Relaxed crystal structures

TmMgGa (P-62m), relaxed in PBE:
{"group": "P-62m", "cell": {"a": 7.203, "c": 4.404}, "sites": [["Tm", "3f", 0.4278, 0, 0], ["Mg", "3g", 0.7561, 0, 0.5], ["Ga", "1a", 0, 0, 0], ["Ga", "2d", "1/3", "2/3", 0.5]]}

TmMgZn (P-62m), relaxed in PBE:
{"group": "P-62m", "cell": {"a": 7.423, "c": 4.165}, "sites": [["Tm", "3f", 0.4134, 0, 0], ["Mg", "3g", 0.7535, 0, 0.5], ["Zn", "1a", 0, 0, 0], ["Zn", "2d", "1/3", "2/3", 0.5]]}

LaMgPd (P-62m), relaxed in PBE:
{"group": "P-62m", "cell": {"a": 7.757, "c": 4.189}, "sites": [["La", "3f", 0.4161, 0, 0], ["Mg", "3g", 0.7643, 0, 0.5], ["Pd", "1a", 0, 0, 0], ["Pd", "2d", "1/3", "2/3", 0.5]]}

CaMgPd (P-62m), relaxed in PBE:
{"group": "P-62m", "cell": {"a": 7.418, "c": 4.293}, "sites": [["Ca", "3f", 0.4133, 0, 0], ["Mg", "3g", 0.7556, 0, 0.5], ["Pd", "1a", 0, 0, 0], ["Pd", "2d", "1/3", "2/3", 0.5]]}

La3Mg3Ag2Zn (P-62m), relaxed in PBE:
{"group": "P-62m", "cell": {"a": 7.839, "c": 4.434}, "sites": [["La", "3f", 0.4128, 0, 0], ["Mg", "3g", 0.762, 0, 0.5], ["Zn", "1a", 0, 0, 0], ["Ag", "2d", "1/3", "2/3", 0.5]]}

Mg2Ag (P-62m), relaxed in PBE:
{"group": "P-62m", "cell": {"a": 8.07, "c": 3.195}, "sites": [["Mg", "3f", 0.3778, 0, 0], ["Mg", "3g", 0.7131, 0, 0.5], ["Ag", "1a", 0, 0, 0], ["Ag", "2d", "1/3", "2/3", 0.5]]}

ScMgAg (P-62m), relaxed in PBE:
{"group": "P-62m", "cell": {"a": 7.628, "c": 3.767}, "sites": [["Sc", "3f", 0.4067, 0, 0], ["Mg", "3g", 0.7398, 0, 0.5], ["Ag", "1a", 0, 0, 0], ["Ag", "2d", "1/3", "2/3", 0.5]]}

Tm3Mg4Ag2 (P-62m), relaxed in PBE:
{"group": "P-62m", "cell": {"a": 7.874, "c": 3.995}, "sites": [["Tm", "3f", 0.4145, 0, 0], ["Mg", "3g", 0.7371, 0, 0.5], ["Mg", "1a", 0, 0, 0], ["Ag", "2d", "1/3", "2/3", 0.5]]}

Sm3Mg3Ag2In (P-62m), relaxed in PBE:
{"group": "P-62m", "cell": {"a": 7.57, "c": 4.596}, "sites": [["Sm", "3f", 0.4259, 0, 0], ["Mg", "3g", 0.7529, 0, 0.5], ["In", "1a", 0, 0, 0], ["Ag", "2d", "1/3", "2/3", 0.5]]}

Pr3Mg3Cu2Ag (P-62m), relaxed in PBE:
{"group": "P-62m", "cell": {"a": 7.749, "c": 4.185}, "sites": [["Pr", "3f", 0.4219, 0, 0], ["Mg", "3g", 0.7565, 0, 0.5], ["Ag", "1a", 0, 0, 0], ["Cu", "2d", "1/3", "2/3", 0.5]]}

Pr3Mg3CuAg2 (P-62m), relaxed in PBE:
{"group": "P-62m", "cell": {"a": 7.748, "c": 4.33}, "sites": [["Pr", "3f", 0.4068, 0, 0], ["Mg", "3g", 0.766, 0, 0.5], ["Cu", "1a", 0, 0, 0], ["Ag", "2d", "1/3", "2/3", 0.5]]}

CeMgAg (P-62m), relaxed in PBE:
{"group": "P-62m", "cell": {"a": 7.809, "c": 4.293}, "sites": [["Ce", "3f", 0.4188, 0, 0], ["Mg", "3g", 0.7594, 0, 0.5], ["Ag", "1a", 0, 0, 0], ["Ag", "2d", "1/3", "2/3", 0.5]]}
